Relaxed structures from a DFT study of the aqueous cleavage of the Si-N bond of Si(NH2)3-NHSi(NH2)3 (a cluster model of silicon nitride) by water; 3 further explicit waters

They can include metastable forms and fragments. Learned potentials proposed many of the starting structures.

The reactants' complex (21 H, 7 N, 4 O and 2 Si atoms, singlet), relaxed in B3LYP-D4 in a continuum of water:
34
pbc="F F F"
N -2.221 -1.774 0.61
Si -1.057 -1.345 -0.612
N -0.707 -2.682 -1.635
N -1.626 -0.129 -1.698
N 0.244 -0.699 0.326
Si 1.585 0.326 0.018
N 1.234 1.981 -0.353
N 2.392 0.409 1.556
N 2.362 -0.317 -1.387
O -1.574 2.494 0.116
O 0.253 1.024 3.351
O 0.53 0.273 -3.557
O -2.281 0.675 2.158
H -3.141 -2.058 0.271
H -1.92 -2.459 1.307
H -0.104 -2.538 -2.443
H -0.51 -3.587 -1.211
H -2.394 -0.385 -2.319
H -1.802 0.793 -1.293
H 0.014 -0.705 1.321
H 1.608 2.702 0.263
H 1.312 2.286 -1.322
H 2.701 -0.477 1.958
H 3.151 1.086 1.646
H 3.203 0.157 -1.717
H 2.51 -1.326 -1.419
H -1.848 1.872 0.827
H -0.616 2.299 -0.03
H 0.41 0.499 4.151
H 1.037 0.839 2.768
H -0.282 0.179 -3.001
H 1.241 0.063 -2.907
H -1.399 0.707 2.591
H -2.306 -0.184 1.667

The products' complex (21 H, 7 N, 4 O and 2 Si atoms, singlet), relaxed in B3LYP-D4 in a continuum of water:
34
pbc="F F F"
N 4.177 0.629 -0.18
Si 2.625 -0.1 -0.071
N 2.747 -1.566 -0.964
N 1.529 1.15 -0.519
N 2.013 -0.658 1.468
Si -1.732 -0.298 0.558
N -0.812 1.147 1.649
N -2.701 -1.795 -0.364
N -3.149 -0.026 1.509
O -0.645 -1.449 1.102
O -1.388 0.447 -0.827
O -1.508 3.031 -1.104
O -0.564 -0.914 -2.887
H 5.009 0.071 -0.004
H 4.315 1.585 0.143
H 3.118 -1.539 -1.912
H 1.995 -2.249 -0.903
H 0.552 0.904 -0.723
H 1.855 1.834 -1.199
H 1.955 0.047 2.203
H 0.109 1.367 1.25
H -1.342 2.023 1.623
H -3.525 -1.471 -0.878
H -2.079 -2.225 -1.053
H -0.645 3.359 -0.813
H -3.259 0.77 2.13
H -0.673 0.91 2.635
H -1.455 2.025 -0.98
H -4.047 -0.453 1.301
H 0.292 -1.158 1.269
H -1.323 -0.986 -3.484
H 2.475 -1.481 1.857
H -3.01 -2.543 0.264
H -0.907 -0.386 -2.092

An intermediate (21 H, 7 N, 4 O and 2 Si atoms, singlet), relaxed in B3LYP-D4 in a continuum of water:
34
pbc="F F F"
N 1.149 2.038 -2.197
Si -0.203 1.083 -1.667
N -1.553 2.152 -1.684
N -0.161 -0.32 -2.693
N -0.131 0.481 -0.061
Si 0.896 -0.73 0.677
N 2.391 -0.222 1.447
N 0.155 -2.306 0.985
N -0.031 -0.15 2.5
O 1.718 -1.218 -0.763
O 2.81 2.321 0.177
O -3.009 -0.284 1.907
O -2.42 -2.189 0.005
H 0.981 3.016 -2.427
H 1.795 1.635 -2.874
H -1.75 2.696 -2.521
H -2.423 1.868 -1.237
H -0.002 -0.183 -3.691
H -0.891 -1.02 -2.563
H 2.248 2.232 -0.631
H 3.236 -0.653 1.075
H 2.46 -0.174 2.461
H -0.051 -2.583 1.944
H 0.626 -3.081 0.521
H 0.185 0.821 2.743
H -1.058 -0.221 2.443
H 1.183 -1.11 -1.578
H -0.715 1.022 0.571
H 0.267 -0.719 3.297
H 2.66 1.473 0.668
H -2.878 -0.971 1.206
H -3.631 -0.683 2.533
H -1.456 -2.245 0.295
H -2.395 -1.776 -0.872

An intermediate (21 H, 7 N, 4 O and 2 Si atoms, singlet), relaxed in B3LYP-D4 in a continuum of water:
34
pbc="F F F"
N 2.567 -0.28 0.102
Si 1.787 -0.759 -1.343
N 2.96 -0.619 -2.572
N 1.033 -2.272 -1.586
N 0.404 0.399 -1.433
Si -1.174 0.212 -0.14
N -2.834 0.097 1.03
N -1.833 -1.046 -1.139
N -1.555 1.909 -0.441
O -0.232 -0.152 1.109
O -0.016 -2.609 1.926
O 0.724 1.353 2.953
O -0.084 3.525 1.376
H 3.456 -0.703 0.356
H 1.946 -0.187 0.906
H 3.65 0.128 -2.569
H 2.794 -0.975 -3.51
H 0.121 -2.451 -1.169
H 1.597 -3.118 -1.63
H 0.046 0.446 -2.394
H -3.73 0.279 0.567
H -2.76 0.757 1.809
H -2.8 -1.34 -1.035
H -1.539 -1.163 -2.105
H -2.515 2.206 -0.27
H -1.272 2.296 -1.341
H -0.113 -1.652 1.601
H 0.349 0.75 2.216
H -2.899 -0.833 1.453
H -0.21 -2.57 2.873
H 1.682 1.213 2.93
H 0.785 1.334 -1.253
H -0.601 2.978 0.726
H 0.268 2.851 1.999
